Relaxed crystal structures

Cu3MnSe2S2 (Cmm2), relaxed in r2SCAN:
{"group": "Cmm2", "cell": {"a": 7.626, "b": 7.937, "c": 5.511}, "sites": [["Cu", "2a", 0, 0, 0], ["Cu", "4c", 0.25, 0.25, 0.4801], ["Mn", "2a", 0, 0, 0.4922], ["Se", "4d", 0.2503, 0, 0.7339], ["S", "4e", 0, 0.2243, 0.2599]]}

Cu2MnSnS4 (I-42m), relaxed in r2SCAN:
{"group": "I-42m", "cell": {"a": 5.484, "c": 10.808}, "sites": [["Mn", "2a", 0, 0, 0], ["Sn", "2b", 0, 0, 0.5], ["Cu", "4d", 0, 0.5, 0.25], ["S", "8i", 0.2481, 0.2481, 0.1349]]}

NaCuMnS2 (P3m1), relaxed in r2SCAN:
{"group": "P3m1", "cell": {"a": 3.9, "c": 6.923}, "sites": [["Na", "1a", 0, 0, 0], ["S", "1b", "1/3", "2/3", 0.2534], ["S", "1c", "2/3", "1/3", 0.7231], ["Mn", "1b", "1/3", "2/3", 0.5964], ["Cu", "1c", "2/3", "1/3", 0.3352]]}

CuMnSeI (Cc), relaxed in r2SCAN:
{"group": "Cc", "cell": {"a": 8.428, "b": 8.405, "c": 7.275, "beta": 124.78}, "sites": [["Mn", "4a", 0.9775, 0.1035, 0], ["Cu", "4a", 0.5303, 0.1587, -0.0046], ["Se", "4a", 0.8661, 0.129, 0.2474], ["I", "4a", 0.3805, 0.1176, 0.2479]]}

NaCuMnS2 (Fdd2), relaxed in r2SCAN:
{"group": "Fdd2", "cell": {"a": 7.883, "b": 9.355, "c": 10.491}, "sites": [["Na", "8a", 0, 0, 0], ["Cu", "8a", 0, 0, 0.3222], ["Mn", "8a", 0, 0, 0.5828], ["S", "16b", 0.0042, 0.2097, 0.4504]]}

NaCuMnTe2 (Fdd2), relaxed in r2SCAN:
{"group": "Fdd2", "cell": {"a": 9.019, "b": 10.849, "c": 11.037}, "sites": [["Na", "8a", 0, 0, 0], ["Cu", "8a", 0, 0, 0.3609], ["Mn", "8a", 0, 0, 0.6066], ["Te", "16b", 0.0083, 0.2137, 0.4767]]}

LiCuMnTe2 (Fdd2), relaxed in r2SCAN:
{"group": "Fdd2", "cell": {"a": 8.899, "b": 9.256, "c": 12.262}, "sites": [["Li", "8a", 0, 0, 0], ["Cu", "8a", 0, 0, 0.2696], ["Mn", "8a", 0, 0, 0.5124], ["Te", "16b", 0.0053, 0.2394, 0.3857]]}

LiCuMnTe2 (Fdd2), relaxed in r2SCAN:
{"group": "Fdd2", "cell": {"a": 8.94, "b": 8.688, "c": 12.405}, "sites": [["Cu", "8a", 0, 0, 0], ["Li", "8a", 0, 0, 0.2362], ["Mn", "8a", 0, 0, 0.4887], ["Te", "16b", 1.0014, 0.2607, 0.3635]]}

Cu2Mn2SiTe5 (C2), relaxed in r2SCAN:
{"group": "C2", "cell": {"a": 13.678, "b": 6.103, "c": 9.523, "beta": 135.29}, "sites": [["Si", "2a", 0, 0, 0], ["Mn", "4c", 0.1995, -0.0019, 0.7961], ["Cu", "4c", 0.3953, 0.0212, 0.5996], ["Te", "4c", 0.0825, 0.2513, 0.8847], ["Te", "4c", 0.1987, 0.7733, 0.3028], ["Te", "2b", 0, 0.7337, 0.5]]}

LiCuMnS2 (Fdd2), relaxed in HSE06:
{"group": "Fdd2", "cell": {"a": 8.053, "b": 8.215, "c": 11.008}, "sites": [["Li", "8a", 0, 0, 0], ["Cu", "8a", 0, 0, 0.2647], ["Mn", "8a", 0, 0, 0.5269], ["S", "16b", 0.0086, 0.2352, 0.39]]}

LiCuMnS2 (P2/m), relaxed in r2SCAN:
{"group": "P2/m", "cell": {"a": 6.663, "b": 3.848, "c": 6.368, "beta": 90.22}, "sites": [["Li", "1a", 0, 0, 0], ["Li", "1e", 0.5, 0.5, 0], ["Mn", "2m", 0.3295, 0, 0.6329], ["Cu", "2n", 0.8387, 0.5, 0.6271], ["S", "2m", 0.3296, 0, 0.2544], ["S", "2n", 0.8364, 0.5, 0.2388]]}

LiCuMnS2 (Pccm), relaxed in r2SCAN:
{"group": "Pccm", "cell": {"a": 5.443, "b": 5.621, "c": 5.783}, "sites": [["Mn", "2e", 0, 0, 0.25], ["Cu", "2f", 0.5, 0, 0.25], ["Li", "2h", 0.5, 0.5, 0.25], ["S", "4q", 0.2534, 0.2374, 0]]}

LiCuMnS2 (P2/m), relaxed in HSE06:
{"group": "P2/m", "cell": {"a": 6.759, "b": 3.903, "c": 6.372, "beta": 90.27}, "sites": [["Li", "1a", 0, 0, 0], ["Li", "1e", 0.5, 0.5, 0], ["Mn", "2m", 0.3267, 0, 0.6345], ["Cu", "2n", 0.837, 0.5, 0.6359], ["S", "2m", 0.3326, 0, 0.2515], ["S", "2n", 0.8374, 0.5, 0.2371]]}
